Relaxed crystal structures

NaPb2NdS4 (P4/mmm), relaxed in r2SCAN+rVV10:
{"group": "P4/mmm", "cell": {"a": 5.811, "c": 5.862}, "sites": [["Nd", "1a", 0, 0, 0], ["Na", "1c", 0.5, 0.5, 0], ["Pb", "2e", 0, 0.5, 0.5], ["S", "2f", 0, 0.5, 0], ["S", "1b", 0, 0, 0.5], ["S", "1d", 0.5, 0.5, 0.5]]}

TlNdS2 (Fd-3m), relaxed in r2SCAN+rVV10:
{"group": "Fd-3m", "origin": 2, "cell": {"a": 12.067}, "sites": [["Tl", "16c", 0, 0, 0], ["Nd", "16d", 0.5, 0.5, 0.5], ["S", "32e", 0.2635, 0.2635, 0.2635]]}

Li16Nd5S4Cl23 (F-43m), relaxed in r2SCAN+rVV10:
{"group": "F-43m", "cell": {"a": 16.222}, "sites": [["Nd", "4a", 0, 0, 0], ["Nd", "16e", 0.3381, 0.3381, 0.3381], ["S", "16e", 0.1652, 0.1652, 0.1652], ["Cl", "24f", 0.1686, 0, 0], ["Cl", "48h", 0.3275, 0.3275, 0.5074], ["Cl", "4b", 0.5, 0.5, 0.5], ["Cl", "16e", 0.8427, 0.8427, 0.8427], ["Li", "48h", 0.1703, 0.1703, 0.9824], ["Li", "16e", 0.5872, 0.5872, 0.5872]]}

NdInS2 (Fd-3m), relaxed in r2SCAN+rVV10:
{"group": "Fd-3m", "origin": 2, "cell": {"a": 12.014}, "sites": [["In", "16c", 0, 0, 0], ["Nd", "16d", 0.5, 0.5, 0.5], ["S", "32e", 0.2624, 0.2624, 0.2624]]}

NdInS2 (R-3m), no spin, relaxed in r2SCAN+rVV10:
{"group": "R-3m", "cell": {"a": 4.111, "c": 22.293}, "sites": [["Nd", "3a", 0, 0, 0], ["In", "3b", 0, 0, 0.5], ["S", "6c", 0, 0, 0.2631]]}

LiPb2NdS4 (Cmmm), relaxed in r2SCAN+rVV10:
{"group": "Cmmm", "cell": {"a": 11.636, "b": 8.182, "c": 4.14}, "sites": [["Nd", "2a", 0, 0, 0], ["Li", "2b", 0.5, 0, 0], ["Pb", "4f", 0.25, 0.25, 0.5], ["S", "4g", 0.2467, 0, 0], ["S", "4j", 0, 0.2444, 0.5]]}

NaPb2NdS4 (Cmmm), relaxed in r2SCAN+rVV10:
{"group": "Cmmm", "cell": {"a": 11.738, "b": 8.307, "c": 4.155}, "sites": [["Nd", "2a", 0, 0, 0], ["Na", "2b", 0.5, 0, 0], ["Pb", "4f", 0.25, 0.25, 0.5], ["S", "4g", 0.2438, 0, 0], ["S", "4j", 0, 0.2378, 0.5]]}

TlNdO2 (Fd-3m), relaxed in r2SCAN+rVV10:
{"group": "Fd-3m", "origin": 2, "cell": {"a": 10.473}, "sites": [["Tl", "16c", 0, 0, 0], ["Nd", "16d", 0.5, 0.5, 0.5], ["O", "32e", 0.2714, 0.2714, 0.2714]]}

RbNdO2 (Fd-3m), no spin, relaxed in r2SCAN+rVV10:
{"group": "Fd-3m", "origin": 2, "cell": {"a": 10.528}, "sites": [["Rb", "16c", 0, 0, 0], ["Nd", "16d", 0.5, 0.5, 0.5], ["O", "32e", 0.2708, 0.2708, 0.2708]]}

Sr3Nd2Al2O9 (I4/mmm), relaxed in r2SCAN+rVV10:
{"group": "I4/mmm", "cell": {"a": 3.698, "c": 30.409}, "sites": [["Sr", "2b", 0, 0, 0.5], ["Sr", "4e", 0, 0, 0.2088], ["Nd", "4e", 0, 0, 0.3799], ["Al", "4e", 0, 0, 0.0611], ["O", "2a", 0, 0, 0], ["O", "8g", 0, 0.5, 0.0672], ["O", "4e", 0, 0, 0.1317], ["O", "4e", 0, 0, 0.2953]]}

TlNdS2 (Fd-3m), relaxed in r2SCAN:
{"group": "Fd-3m", "origin": 2, "cell": {"a": 12.14}, "sites": [["Tl", "16c", 0, 0, 0], ["Nd", "16d", 0.5, 0.5, 0.5], ["S", "32e", 0.264, 0.264, 0.264]]}
